Relaxed structures from a DFT study of these cases:
- WOCl4 adsorbed on a full inhibitor layer of butanethiol (bound by BuSH → C4H9* + S* + ½ H2; 2.7 per nm²) on bare W(110)
- the reaction WOCl4 → WOCl3* + Cl* at a full inhibitor layer of butanethiol (bound by BuSH → C4H9* + S* + ½ H2; 2.7 per nm²) on bare W(110)
- WOCl4 adsorbed on a full inhibitor layer of butanethiol (bound by BuSH → C4H9* + S* + ½ H2; 2.7 per nm²), less one molecule per cell, on bare W(110)
- the reaction WOCl4 → WOCl3* + Cl* at a full inhibitor layer of butanethiol (bound by BuSH → C4H9* + S* + ½ H2; 2.7 per nm²), less one molecule per cell, on bare W(110)

They can include metastable forms and reference structures, such as a clean host or a free molecule. Learned potentials proposed many of the starting structures, and made any amorphous part.

A slab (C16Cl4H36OS4W85), relaxed in r2SCAN+rVV10 with the first 42 atoms held:
146
Lattice="12.9382 0 0 -5.9863 11.47 0 0 0 27.5" pbc="T T F"
W 3.862 0.273 6
W 11.586 0.819 6
W 6.373 1.365 6
W 1.159 1.912 6
W 8.883 2.458 6
W 3.669 3.004 6
W -1.545 3.55 6
W 6.179 4.096 6
W 0.965 4.643 6
W 8.69 5.189 6
W 3.476 5.735 6
W -1.738 6.281 6
W 5.986 6.827 6
W 0.772 7.374 6
W 8.497 7.92 6
W 3.283 8.466 6
W -1.931 9.012 6
W 5.793 9.558 6
W 0.579 10.104 6
W -4.635 10.651 6
W 3.09 11.197 6
W 0 0 8.235
W 7.724 0.546 8.235
W 2.51 1.092 8.235
W 10.235 1.639 8.235
W 5.021 2.185 8.235
W -0.193 2.731 8.235
W 7.531 3.277 8.235
W 2.317 3.823 8.235
W 10.042 4.37 8.235
W 4.828 4.916 8.235
W -0.386 5.462 8.235
W 7.338 6.008 8.235
W 2.124 6.554 8.235
W -3.09 7.101 8.235
W 4.635 7.647 8.235
W -0.579 8.193 8.235
W 7.145 8.739 8.235
W 1.931 9.285 8.235
W -3.283 9.832 8.235
W 4.441 10.378 8.235
W -0.772 10.924 8.235
W -1.535 3.537 10.408
W 0.576 10.114 10.443
W 3.871 0.265 10.472
W 11.589 0.818 10.47
W 6.369 1.363 10.469
W 1.162 1.905 10.477
W 8.881 2.452 10.476
W 3.669 2.983 10.494
W 6.185 4.106 10.492
W 0.977 4.637 10.463
W 8.704 5.197 10.461
W 3.472 5.751 10.495
W -1.743 6.285 10.494
W 5.968 6.833 10.459
W 0.77 7.37 10.482
W 8.485 7.918 10.483
W 3.268 8.471 10.462
W -1.945 9.003 10.494
W 5.784 9.557 10.476
W -4.628 10.657 10.5
W 3.092 11.202 10.476
W 7.789 0.517 12.648
W -0.199 2.742 12.616
W 7.552 3.248 12.633
W 10.06 4.314 12.585
W 4.776 4.873 12.647
W -0.429 5.45 12.641
W 7.132 8.748 12.631
W 1.918 9.245 12.606
W 4.462 10.412 12.641
W -0.775 10.924 12.62
W 2.586 1.082 12.693
W 10.275 1.631 12.693
W 5.088 2.2 12.729
W 2.341 3.865 12.652
W 7.315 6.062 12.683
W 2.091 6.553 12.711
W -3.124 7.092 12.729
W 4.618 7.696 12.731
W -0.588 8.265 12.653
W -3.341 9.787 12.748
W -5.946 11.449 12.68
C 9.483 0.372 14.386
C 4.385 0.882 14.394
S 1.383 2.437 14.397
S 8.545 4.738 14.368
S 5.641 6.238 14.424
S -1.381 6.835 14.413
C 2.747 7.925 14.396
C -5.082 9.953 14.415
H 10.56 2.352 14.53
H 5.555 2.794 14.612
H 1.623 5.965 14.563
H 2.286 8.941 14.628
H 8.388 0.226 14.651
H 3.318 0.736 14.692
H -2.823 9.845 14.709
H 3.962 10.882 14.747
H 7.253 10.871 14.705
H -1.122 11.366 14.682
H 3.775 8.061 14.804
H 7.197 9.128 14.791
C 10.018 1.55 15.184
C 4.971 1.999 15.239
C 2 6.876 15.2
C -3.821 9.947 15.279
H 1.05 7.302 15.533
H 9.181 2.138 15.568
H 4.166 2.594 15.68
H 6.757 0.954 15.773
H -3.873 7.871 15.829
H -3.716 10.922 15.764
H 11.859 0.673 15.875
H 3.599 5.666 15.985
H -0.939 3.196 16.218
C 11.029 1.262 16.277
C 5.977 1.531 16.282
C -3.782 8.841 16.329
H 7.1 3.381 16.421
C 2.727 6.208 16.359
H 1.435 4.468 16.47
H -1.62 8.838 16.538
Cl 5.248 9.076 16.645
C 11.523 2.533 16.946
H 10.524 0.637 17.023
H 5.468 0.828 16.951
H 3.101 6.996 17.019
H -4.666 8.959 16.965
C 6.586 2.673 17.078
C 1.8 5.27 17.118
C -2.513 8.909 17.164
Cl 2.259 10.066 17.164
H 10.694 3.076 17.405
H 0.932 5.807 17.509
H 5.82 3.227 17.625
H -0.689 2.304 17.727
H -2.463 9.848 17.722
H 7.308 2.294 17.804
H -2.477 8.093 17.887
H 2.315 4.81 17.962
W 4.177 9.98 18.525
Cl 6.279 10.729 19.137
O 3.887 8.665 19.518
Cl 9.289 0.339 19.622

A slab (C16Cl4H36OS4W85), relaxed in r2SCAN+rVV10 with the first 42 atoms held:
146
Lattice="12.9382 0 0 -5.9863 11.47 0 0 0 27.5" pbc="T T F"
W 3.862 0.273 6
W 11.586 0.819 6
W 6.373 1.365 6
W 1.159 1.912 6
W 8.883 2.458 6
W 3.669 3.004 6
W -1.545 3.55 6
W 6.179 4.096 6
W 0.965 4.643 6
W 8.69 5.189 6
W 3.476 5.735 6
W -1.738 6.281 6
W 5.986 6.827 6
W 0.772 7.374 6
W 8.497 7.92 6
W 3.283 8.466 6
W -1.931 9.012 6
W 5.793 9.558 6
W 0.579 10.104 6
W -4.635 10.651 6
W 3.09 11.197 6
W 0 0 8.235
W 7.724 0.546 8.235
W 2.51 1.092 8.235
W 10.235 1.639 8.235
W 5.021 2.185 8.235
W -0.193 2.731 8.235
W 7.531 3.277 8.235
W 2.317 3.823 8.235
W 10.042 4.37 8.235
W 4.828 4.916 8.235
W -0.386 5.462 8.235
W 7.338 6.008 8.235
W 2.124 6.554 8.235
W -3.09 7.101 8.235
W 4.635 7.647 8.235
W -0.579 8.193 8.235
W 7.145 8.739 8.235
W 1.931 9.285 8.235
W -3.283 9.832 8.235
W 4.441 10.378 8.235
W -0.772 10.924 8.235
W -1.538 3.54 10.413
W 0.576 10.114 10.444
W 3.872 0.265 10.473
W 11.589 0.819 10.471
W 6.369 1.36 10.464
W 1.162 1.904 10.478
W 8.883 2.452 10.475
W 3.667 2.984 10.492
W 6.185 4.107 10.491
W 0.977 4.636 10.462
W 8.704 5.196 10.466
W 3.473 5.751 10.494
W -1.742 6.285 10.493
W 5.97 6.833 10.46
W 0.77 7.37 10.481
W 8.484 7.919 10.482
W 3.269 8.471 10.461
W -1.944 9.005 10.493
W 5.784 9.558 10.476
W -4.627 10.659 10.5
W 3.092 11.202 10.475
W 7.788 0.515 12.645
W -0.2 2.741 12.618
W 7.546 3.238 12.627
W 2.339 3.865 12.649
W 10.049 4.32 12.6
W 4.776 4.874 12.644
W -0.428 5.449 12.636
W 7.136 8.751 12.631
W 1.918 9.243 12.606
W 4.462 10.412 12.642
W -0.772 10.927 12.623
W 2.585 1.082 12.697
W 10.275 1.633 12.693
W 5.082 2.201 12.727
W 7.323 6.061 12.692
W 2.091 6.552 12.711
W -3.121 7.104 12.715
W 4.621 7.697 12.732
W -0.589 8.264 12.655
W -3.334 9.793 12.75
W -5.943 11.45 12.682
C 9.481 0.37 14.384
C 4.403 0.901 14.417
S 1.382 2.43 14.397
S 8.501 4.681 14.38
S 5.637 6.235 14.424
S -1.395 6.819 14.408
C 2.744 7.922 14.395
C -5.08 9.957 14.417
H 10.56 2.349 14.534
H 5.542 2.851 14.54
H 8.386 0.224 14.648
H 1.63 5.956 14.56
H 2.281 8.937 14.626
H 3.341 0.75 14.723
H -2.823 9.829 14.724
H -5.676 10.876 14.712
H 3.96 10.878 14.743
H -1.086 11.397 14.707
H 3.77 8.059 14.807
H 7.19 9.133 14.784
C 10.018 1.545 15.185
C 4.987 2.055 15.208
C 1.992 6.874 15.197
C -3.824 9.926 15.289
H 1.037 7.296 15.517
H 9.18 2.133 15.571
H 4.18 2.651 15.643
H 6.795 1.051 15.765
H -3.904 7.838 15.78
H -3.714 10.89 15.796
H 11.856 0.661 15.871
H 3.603 5.695 16.007
C 6.035 1.675 16.248
H -0.927 3.181 16.218
C 11.029 1.252 16.276
C -3.814 8.792 16.311
C 2.713 6.217 16.366
H 1.461 4.446 16.453
H 6.54 2.586 16.587
H -1.657 8.786 16.576
Cl 5.228 9.078 16.666
C 11.531 2.52 16.946
H 8.228 8.899 16.93
H 10.525 0.627 17.022
H 3.057 7.012 17.034
C 1.792 5.258 17.107
Cl 2.21 10.029 17.101
H -1.02 11.466 17.111
C -2.567 8.815 17.181
C 5.423 0.936 17.429
H 10.706 3.068 17.407
H 0.902 5.773 17.478
H -0.681 2.286 17.725
H -2.538 9.717 17.796
H 4.655 1.541 17.917
H -2.545 7.957 17.853
H 2.3 4.813 17.964
H 6.189 0.693 18.166
W 4.092 9.968 18.515
Cl 6.165 10.734 19.197
O 3.783 8.654 19.503
Cl 9.151 0.328 19.569

A slab (C16Cl4H36OS4W85, net moment 0.8 μB), relaxed in r2SCAN+rVV10 with the first 42 atoms held:
146
Lattice="12.9382 0 0 -5.9863 11.47 0 0 0 27.5" pbc="T T F"
W 3.862 0.273 6
W 11.586 0.819 6
W 6.373 1.365 6
W 1.159 1.912 6
W 8.883 2.458 6
W 3.669 3.004 6
W -1.545 3.55 6
W 6.179 4.096 6
W 0.965 4.643 6
W 8.69 5.189 6
W 3.476 5.735 6
W -1.738 6.281 6
W 5.986 6.827 6
W 0.772 7.374 6
W 8.497 7.92 6
W 3.283 8.466 6
W -1.931 9.012 6
W 5.793 9.558 6
W 0.579 10.104 6
W -4.635 10.651 6
W 3.09 11.197 6
W 0 0 8.235
W 7.724 0.546 8.235
W 2.51 1.092 8.235
W 10.235 1.639 8.235
W 5.021 2.185 8.235
W -0.193 2.731 8.235
W 7.531 3.277 8.235
W 2.317 3.823 8.235
W 10.042 4.37 8.235
W 4.828 4.916 8.235
W -0.386 5.462 8.235
W 7.338 6.008 8.235
W 2.124 6.554 8.235
W -3.09 7.101 8.235
W 4.635 7.647 8.235
W -0.579 8.193 8.235
W 7.145 8.739 8.235
W 1.931 9.285 8.235
W -3.283 9.832 8.235
W 4.441 10.378 8.235
W -0.772 10.924 8.235
W -1.535 3.537 10.408
W 0.576 10.115 10.443
W 3.87 0.265 10.473
W 11.59 0.818 10.47
W 6.369 1.363 10.468
W 1.162 1.905 10.477
W 8.881 2.451 10.476
W 3.669 2.983 10.494
W 6.185 4.106 10.492
W 0.977 4.637 10.462
W 8.704 5.197 10.461
W 3.473 5.751 10.495
W -1.743 6.285 10.494
W 5.968 6.833 10.458
W 0.77 7.37 10.482
W 8.485 7.918 10.484
W 3.268 8.471 10.462
W -1.946 9.003 10.494
W 5.783 9.557 10.477
W -4.628 10.657 10.5
W 3.092 11.202 10.476
W 7.788 0.518 12.649
W -0.199 2.742 12.617
W 7.552 3.249 12.633
W 10.06 4.314 12.585
W 4.776 4.873 12.647
W -0.428 5.45 12.641
W 7.132 8.748 12.633
W 1.916 9.246 12.606
W 4.462 10.413 12.641
W -0.775 10.924 12.62
W 2.584 1.082 12.694
W 10.275 1.632 12.692
W 5.088 2.2 12.731
W 2.341 3.865 12.651
W 7.315 6.062 12.68
W 2.091 6.553 12.712
W -3.124 7.093 12.729
W 4.617 7.696 12.729
W -0.588 8.265 12.653
W -3.341 9.787 12.75
W -5.946 11.449 12.68
C 9.484 0.371 14.384
C 4.385 0.882 14.395
S 1.383 2.44 14.397
S 8.546 4.742 14.367
S 5.643 6.242 14.42
S -1.381 6.834 14.412
C 2.752 7.927 14.39
C -5.084 9.957 14.415
H 10.558 2.355 14.526
H 5.558 2.792 14.612
H 1.626 5.968 14.563
H 2.292 8.943 14.628
H 8.39 0.225 14.652
H 3.319 0.736 14.694
H -2.825 9.846 14.71
H 7.251 10.873 14.706
H -1.122 11.365 14.684
H 3.777 8.067 14.803
H 7.192 9.134 14.793
H 3.963 10.883 14.751
C 10.019 1.551 15.18
C 4.973 1.997 15.24
C 2.005 6.88 15.199
C -3.824 9.95 15.279
H 1.057 7.309 15.532
H 9.181 2.137 15.566
H 4.169 2.594 15.68
H 6.758 0.95 15.775
H -3.877 7.874 15.831
H -3.718 10.924 15.764
H 11.862 0.676 15.871
H 3.603 5.669 15.986
H -0.936 3.203 16.212
C 11.032 1.266 16.272
C 5.979 1.529 16.283
C -3.787 8.844 16.33
H 7.102 3.378 16.425
C 2.733 6.214 16.358
H 1.433 4.479 16.472
H -1.624 8.844 16.543
Cl 5.245 9.073 16.584
C 11.526 2.539 16.939
H 10.529 0.645 17.02
H 5.47 0.825 16.951
H 3.107 7.003 17.016
H -4.672 8.963 16.964
C 6.589 2.669 17.08
C 1.803 5.279 17.119
Cl 2.237 10.062 17.108
C -2.519 8.913 17.167
H 10.696 3.08 17.399
H 0.939 5.82 17.512
H 5.822 3.222 17.628
H -0.688 2.308 17.721
H -2.471 9.851 17.725
H 7.31 2.287 17.805
H -2.484 8.098 17.89
H 2.318 4.818 17.962
W 4.162 9.958 18.492
Cl 6.275 10.726 19.085
O 3.873 8.638 19.48
Cl 9.273 0.338 19.574

A slab (C16H36S4W84), relaxed in r2SCAN+rVV10 with the first 42 atoms held:
140
Lattice="12.9382 0 0 -5.9863 11.47 0 0 0 25" pbc="T T F"
W 3.862 0.273 6
W 11.586 0.819 6
W 6.373 1.365 6
W 1.159 1.912 6
W 8.883 2.458 6
W 3.669 3.004 6
W -1.545 3.55 6
W 6.179 4.096 6
W 0.965 4.643 6
W 8.69 5.189 6
W 3.476 5.735 6
W -1.738 6.281 6
W 5.986 6.827 6
W 0.772 7.374 6
W 8.497 7.92 6
W 3.283 8.466 6
W -1.931 9.012 6
W 5.793 9.558 6
W 0.579 10.104 6
W -4.635 10.651 6
W 3.09 11.197 6
W 0 0 8.235
W 7.724 0.546 8.235
W 2.51 1.092 8.235
W 10.235 1.639 8.235
W 5.021 2.185 8.235
W -0.193 2.731 8.235
W 7.531 3.277 8.235
W 2.317 3.823 8.235
W 10.042 4.37 8.235
W 4.828 4.916 8.235
W -0.386 5.462 8.235
W 7.338 6.008 8.235
W 2.124 6.554 8.235
W -3.09 7.101 8.235
W 4.635 7.647 8.235
W -0.579 8.193 8.235
W 7.145 8.739 8.235
W 1.931 9.285 8.235
W -3.283 9.832 8.235
W 4.441 10.378 8.235
W -0.772 10.924 8.235
W -1.537 3.546 10.42
W 3.871 0.267 10.471
W 11.587 0.823 10.468
W 6.367 1.362 10.464
W 1.162 1.906 10.478
W 8.884 2.454 10.474
W 3.666 2.984 10.488
W 6.184 4.107 10.49
W 0.971 4.625 10.451
W 8.702 5.195 10.469
W 3.472 5.75 10.49
W -1.742 6.282 10.49
W 5.972 6.833 10.46
W 0.769 7.373 10.484
W 8.481 7.919 10.477
W 3.271 8.478 10.471
W -1.943 9.006 10.488
W 5.785 9.56 10.474
W 0.579 10.107 10.457
W -4.627 10.66 10.494
W 3.086 11.197 10.481
W 7.784 0.534 12.632
W -0.196 2.734 12.62
W 7.541 3.238 12.626
W 10.048 4.332 12.608
W 4.762 4.873 12.636
W 2.057 6.507 12.623
W 7.136 8.753 12.632
W 4.451 10.411 12.638
W -0.778 10.92 12.623
W 2.582 1.086 12.699
W 10.279 1.639 12.688
W 5.073 2.199 12.719
W 2.325 3.873 12.668
W -0.403 5.453 12.668
W 7.33 6.058 12.703
W -3.122 7.112 12.7
W 4.649 7.718 12.717
W -0.602 8.247 12.661
W 1.889 9.229 12.704
W -3.33 9.793 12.729
W -5.945 11.45 12.669
C 9.491 0.397 14.373
C 4.385 0.893 14.405
S 1.38 2.445 14.414
S 8.477 4.638 14.395
S 5.617 6.208 14.435
S -1.437 6.788 14.419
C 2.758 7.845 14.352
C -5.097 9.962 14.418
H 8.393 0.276 14.636
H 10.614 2.331 14.572
H 5.524 2.833 14.572
H 3.323 0.736 14.712
H 2.342 6.837 14.676
H 3.829 7.779 14.675
H 1.562 9.741 14.66
H -2.85 9.786 14.743
H -5.667 10.898 14.702
H 3.972 10.891 14.693
H -1.11 11.378 14.682
H 7.15 9.152 14.778
C 10.061 1.533 15.206
C 4.975 2.031 15.219
C 2.154 8.944 15.229
C -3.844 9.907 15.298
H 9.242 2.126 15.622
H 6.786 1.027 15.733
H 4.169 2.616 15.67
H 2.969 9.508 15.692
H 11.904 0.622 15.794
H -3.973 7.817 15.765
H -3.721 10.865 15.813
H 0.436 7.82 15.854
C 6.017 1.612 16.249
C 11.072 1.147 16.274
H -0.896 3.079 16.338
C 1.206 8.442 16.315
C -3.88 8.764 16.308
H 6.51 2.508 16.638
H -1.74 8.687 16.617
H 0.694 9.305 16.753
H 8.148 8.874 16.908
H 10.599 0.435 16.961
C 11.581 2.368 17.027
H 2.447 6.789 16.991
H -1.042 11.353 17.007
C -2.656 8.749 17.209
C 5.406 0.8 17.382
C 1.942 7.667 17.4
H 10.761 2.88 17.537
H -0.611 2.093 17.774
H -2.607 9.654 17.821
H 4.636 1.371 17.906
H -2.672 7.89 17.88
H 2.697 8.29 17.887
H 6.165 0.512 18.112
H 1.246 7.321 18.166

A slab (C16Cl4H36OS4W85), relaxed in r2SCAN+rVV10 with the first 42 atoms held:
146
Lattice="12.9382 0 0 -5.9863 11.47 0 0 0 27.5" pbc="T T F"
W 3.862 0.273 6
W 11.586 0.819 6
W 6.373 1.365 6
W 1.159 1.912 6
W 8.883 2.458 6
W 3.669 3.004 6
W -1.545 3.55 6
W 6.179 4.096 6
W 0.965 4.643 6
W 8.69 5.189 6
W 3.476 5.735 6
W -1.738 6.281 6
W 5.986 6.827 6
W 0.772 7.374 6
W 8.497 7.92 6
W 3.283 8.466 6
W -1.931 9.012 6
W 5.793 9.558 6
W 0.579 10.104 6
W -4.635 10.651 6
W 3.09 11.197 6
W 0 0 8.235
W 7.724 0.546 8.235
W 2.51 1.092 8.235
W 10.235 1.639 8.235
W 5.021 2.185 8.235
W -0.193 2.731 8.235
W 7.531 3.277 8.235
W 2.317 3.823 8.235
W 10.042 4.37 8.235
W 4.828 4.916 8.235
W -0.386 5.462 8.235
W 7.338 6.008 8.235
W 2.124 6.554 8.235
W -3.09 7.101 8.235
W 4.635 7.647 8.235
W -0.579 8.193 8.235
W 7.145 8.739 8.235
W 1.931 9.285 8.235
W -3.283 9.832 8.235
W 4.441 10.378 8.235
W -0.772 10.924 8.235
W -1.55 3.566 10.424
W 0.992 4.638 10.445
W 5.982 6.818 10.437
W 3.871 0.265 10.476
W 11.587 0.847 10.472
W 6.363 1.349 10.457
W 1.157 1.901 10.474
W 8.901 2.463 10.487
W 3.672 2.98 10.475
W 6.19 4.096 10.48
W 8.7 5.192 10.491
W 3.483 5.745 10.489
W -1.74 6.284 10.468
W 0.769 7.377 10.5
W 8.478 7.931 10.451
W 3.263 8.461 10.476
W -1.925 9.018 10.49
W 5.776 9.577 10.48
W 0.573 10.093 10.491
W -4.635 10.673 10.493
W 3.1 11.187 10.497
W 7.801 0.56 12.632
W -0.207 2.769 12.604
W 7.538 3.222 12.609
W 2.339 3.836 12.62
W 4.776 4.846 12.612
W -0.362 5.42 12.607
W -3.138 7.169 12.624
W 7.147 8.701 12.567
W 2.602 1.105 12.689
W 10.264 1.666 12.691
W 5.059 2.165 12.734
W 10.06 4.396 12.701
W 7.325 6.061 12.716
W 4.616 7.676 12.703
W -0.632 8.163 12.681
W 1.932 9.182 12.723
W -3.331 9.818 12.728
W 4.496 10.476 12.686
W -0.739 10.926 12.669
W -5.965 11.458 12.748
W 2.115 6.506 12.802
O 3.603 9.111 13.921
H 1.11 5.989 14.311
C -5.01 9.855 14.322
C 9.406 0.441 14.413
S 0.867 1.633 14.377
S 8.358 4.549 14.407
S -1.683 6.403 14.36
C 4.322 1.031 14.516
H 5.566 2.915 14.507
S 5.545 6.146 14.453
H 8.287 0.29 14.616
H 7.283 8.976 14.633
Cl 0.109 9.51 14.607
H 10.561 2.324 14.723
H -2.783 9.797 14.699
H 7.254 10.696 14.672
H 3.242 0.971 14.778
H 2.09 3.976 14.82
H 3.838 10.982 14.837
H 4.727 0.08 14.887
C 4.976 2.196 15.227
C 1.941 6.113 15.191
W 3.631 7.464 15.216
C -3.795 9.851 15.245
C 9.902 1.584 15.29
H 9.055 2.209 15.585
H 4.226 2.875 15.637
C 2.024 4.672 15.693
H -3.903 7.754 15.689
H 6.734 1.12 15.809
H 1.239 6.675 15.819
H -3.733 10.811 15.767
H -0.088 4.396 15.948
Cl 5.459 8.93 16.109
H 11.653 0.694 16.167
H 2.949 4.515 16.247
C -3.802 8.694 16.242
C 6.012 1.803 16.272
C 10.707 1.131 16.502
C 0.828 4.25 16.535
H -1.655 8.544 16.547
H 6.565 2.699 16.572
Cl 2.333 8.914 16.575
H 0.897 3.176 16.734
H 8.227 8.791 16.843
H 10.16 0.318 16.991
H -1.527 3.127 16.968
C -2.57 8.668 17.13
H 4.842 0.23 17.211
Cl 4.116 6.287 17.255
C 5.369 1.147 17.487
C 10.942 2.279 17.47
H 0.634 6.08 17.715
H -2.481 9.591 17.709
H -2.625 7.839 17.837
H 9.998 2.629 17.895
C 0.738 5.002 17.859
H 4.653 1.821 17.962
H 6.124 0.88 18.227
H 11.589 1.977 18.295
H -0.125 4.659 18.433
H 1.636 4.844 18.457

A slab (C16Cl4H36OS4W85), relaxed in r2SCAN+rVV10 with the first 42 atoms held:
146
Lattice="12.9382 0 0 -5.9863 11.47 0 0 0 27.5" pbc="T T F"
W 3.862 0.273 6
W 11.586 0.819 6
W 6.373 1.365 6
W 1.159 1.912 6
W 8.883 2.458 6
W 3.669 3.004 6
W -1.545 3.55 6
W 6.179 4.096 6
W 0.965 4.643 6
W 8.69 5.189 6
W 3.476 5.735 6
W -1.738 6.281 6
W 5.986 6.827 6
W 0.772 7.374 6
W 8.497 7.92 6
W 3.283 8.466 6
W -1.931 9.012 6
W 5.793 9.558 6
W 0.579 10.104 6
W -4.635 10.651 6
W 3.09 11.197 6
W 0 0 8.235
W 7.724 0.546 8.235
W 2.51 1.092 8.235
W 10.235 1.639 8.235
W 5.021 2.185 8.235
W -0.193 2.731 8.235
W 7.531 3.277 8.235
W 2.317 3.823 8.235
W 10.042 4.37 8.235
W 4.828 4.916 8.235
W -0.386 5.462 8.235
W 7.338 6.008 8.235
W 2.124 6.554 8.235
W -3.09 7.101 8.235
W 4.635 7.647 8.235
W -0.579 8.193 8.235
W 7.145 8.739 8.235
W 1.931 9.285 8.235
W -3.283 9.832 8.235
W 4.441 10.378 8.235
W -0.772 10.924 8.235
W -1.556 3.564 10.419
W 0.995 4.637 10.449
W 5.982 6.819 10.44
W 3.877 0.262 10.469
W 11.588 0.843 10.471
W 6.365 1.348 10.456
W 1.154 1.9 10.463
W 8.897 2.462 10.484
W 3.668 2.982 10.481
W 6.187 4.097 10.483
W 8.698 5.193 10.489
W 3.483 5.741 10.495
W -1.742 6.284 10.465
W 0.772 7.375 10.503
W 8.476 7.936 10.453
W 3.264 8.458 10.477
W -1.923 9.016 10.49
W 5.78 9.582 10.485
W 0.578 10.091 10.488
W -4.637 10.675 10.496
W 3.101 11.187 10.5
W 7.803 0.561 12.634
W -0.221 2.775 12.584
W 7.535 3.222 12.609
W 2.328 3.803 12.632
W 4.754 4.84 12.626
W -0.37 5.422 12.605
W -3.141 7.174 12.626
W 7.145 8.721 12.579
W 2.632 1.086 12.67
W 10.266 1.664 12.696
W 5.069 2.165 12.735
W 10.053 4.403 12.693
W 7.323 6.07 12.707
W 4.61 7.686 12.697
W -0.633 8.16 12.677
W 1.934 9.187 12.722
W -3.325 9.819 12.731
W 4.496 10.472 12.69
W -0.727 10.921 12.667
W 0.046 0.02 12.755
W 2.107 6.489 12.817
O 3.607 9.1 13.932
H 1.04 6.046 14.259
C -5.015 9.899 14.329
C 9.417 0.443 14.423
S 0.996 1.801 14.357
S 8.351 4.551 14.401
S 5.558 6.163 14.426
S -1.699 6.382 14.359
C 4.343 1.015 14.515
H 5.544 2.928 14.517
H 8.296 0.325 14.627
H 10.559 2.367 14.607
Cl 0.142 9.494 14.606
H 7.261 9.039 14.656
H -2.783 9.811 14.696
H 7.267 10.762 14.674
H 3.268 0.925 14.778
H 4.774 0.075 14.887
H 3.839 10.989 14.865
C 9.947 1.612 15.233
C 4.963 2.198 15.23
C 1.755 6.279 15.234
W 3.59 7.417 15.213
C -3.795 9.875 15.246
H 0.896 4.308 15.395
H 9.118 2.241 15.567
H 4.191 2.86 15.632
H 1.016 6.966 15.666
H -3.927 7.779 15.687
H 6.749 1.181 15.833
H -3.715 10.834 15.769
H 2.578 4.386 15.894
C 1.625 4.923 15.938
H 11.7 0.643 16.005
Cl 5.47 8.857 16.115
C -3.808 8.717 16.24
C 5.995 1.832 16.29
C 10.86 1.232 16.386
H -0.996 3.108 16.47
H -1.659 8.538 16.521
H 6.508 2.745 16.608
Cl 2.393 8.909 16.626
H 8.231 8.825 16.852
H 10.303 0.565 17.052
C 11.349 2.466 17.127
Cl 4.124 6.107 17.127
C -2.566 8.675 17.114
H 4.88 0.2 17.196
C 1.154 5.034 17.391
H 0.065 5.16 17.397
C 5.355 1.141 17.487
H 10.508 3.059 17.497
H 1.261 2.885 17.694
H -2.456 9.597 17.691
H 1.579 5.929 17.848
H -2.623 7.848 17.822
H 4.595 1.778 17.945
H -0.969 2.196 17.98
H 6.104 0.907 18.244
C 1.559 3.809 18.198
H 2.645 3.789 18.32
H 1.108 3.81 19.192

A slab (C12Cl4H27OS3W85), relaxed in r2SCAN+rVV10 with the first 42 atoms held:
132
Lattice="12.9382 0 0 -5.9863 11.47 0 0 0 25" pbc="T T F"
W 3.862 0.273 6
W 11.586 0.819 6
W 6.373 1.365 6
W 1.159 1.912 6
W 8.883 2.458 6
W 3.669 3.004 6
W -1.545 3.55 6
W 6.179 4.096 6
W 0.965 4.643 6
W 8.69 5.189 6
W 3.476 5.735 6
W -1.738 6.281 6
W 5.986 6.827 6
W 0.772 7.374 6
W 8.497 7.92 6
W 3.283 8.466 6
W -1.931 9.012 6
W 5.793 9.558 6
W 0.579 10.104 6
W -4.635 10.651 6
W 3.09 11.197 6
W 0 0 8.235
W 7.724 0.546 8.235
W 2.51 1.092 8.235
W 10.235 1.639 8.235
W 5.021 2.185 8.235
W -0.193 2.731 8.235
W 7.531 3.277 8.235
W 2.317 3.823 8.235
W 10.042 4.37 8.235
W 4.828 4.916 8.235
W -0.386 5.462 8.235
W 7.338 6.008 8.235
W 2.124 6.554 8.235
W -3.09 7.101 8.235
W 4.635 7.647 8.235
W -0.579 8.193 8.235
W 7.145 8.739 8.235
W 1.931 9.285 8.235
W -3.283 9.832 8.235
W 4.441 10.378 8.235
W -0.772 10.924 8.235
W -1.563 3.556 10.385
W 5.956 6.825 10.435
W 0.58 10.11 10.443
W 3.873 0.264 10.497
W 11.598 0.819 10.473
W 6.396 1.359 10.454
W 1.166 1.898 10.485
W 8.877 2.461 10.475
W 3.637 2.998 10.488
W 6.184 4.115 10.47
W 0.966 4.634 10.467
W 8.67 5.192 10.482
W 3.465 5.726 10.494
W -1.75 6.287 10.493
W 0.775 7.366 10.479
W 8.491 7.921 10.479
W 3.279 8.46 10.469
W -1.935 9.009 10.505
W 5.807 9.569 10.468
W -4.613 10.675 10.532
W 3.104 11.201 10.469
W -0.289 2.818 12.544
W 7.833 0.504 12.619
W 5.095 2.199 12.553
W 10.047 4.274 12.584
W -0.434 5.466 12.648
W 7.228 6.033 12.642
W -0.554 8.225 12.636
W 7.097 8.689 12.609
W 1.952 9.228 12.598
W 4.491 10.427 12.623
W 0.086 0.037 12.745
W 10.256 1.625 12.702
W 2.324 3.778 12.678
W 4.81 4.916 12.671
W 2.116 6.545 12.701
W -3.126 7.033 12.742
W 4.617 7.664 12.665
W -3.309 9.766 12.74
W -0.672 10.9 12.725
W 7.539 3.308 12.773
W 2.698 1.012 12.853
S 0.925 1.995 14.308
S 8.724 5.243 14.336
C 9.514 0.329 14.406
S -1.319 6.874 14.432
C 2.838 7.906 14.373
C -5.031 9.856 14.366
H 10.756 2.179 14.635
H 2.43 8.942 14.612
H 7.181 9.022 14.636
H 8.444 0.199 14.716
H 1.833 5.944 14.714
H 3.918 7.99 14.701
H -2.83 9.558 14.739
H -5.605 10.769 14.705
H 3.997 10.802 14.676
Cl 3.985 3.839 14.832
O 3.103 0.819 14.91
W 4.8 1.323 14.962
Cl 7.038 2.593 15.157
C 10.156 1.417 15.256
C 2.117 6.909 15.269
C -3.823 9.693 15.29
Cl -0.373 10.615 15.28
H 1.145 7.32 15.55
H 9.377 2.038 15.699
H 8.755 7.608 15.697
H 11.944 0.382 15.845
H -3.657 10.618 15.84
H 3.881 6.104 16.207
C 11.127 0.932 16.324
C -3.951 8.518 16.255
H -0.789 2.834 16.525
C 2.895 6.472 16.505
H 1.946 4.533 16.713
H -2.982 8.354 16.734
H 6.934 8.924 16.859
H 10.597 0.215 16.961
H 3.065 7.368 17.113
C 11.672 2.082 17.158
Cl 4.848 1.772 17.319
C 2.146 5.423 17.313
C 7.92 8.781 17.31
H 10.868 2.572 17.711
H 1.187 5.813 17.664
H -0.523 1.732 17.876
H -4.784 9.675 17.892
H 7.843 7.939 17.999
H 2.725 5.108 18.182
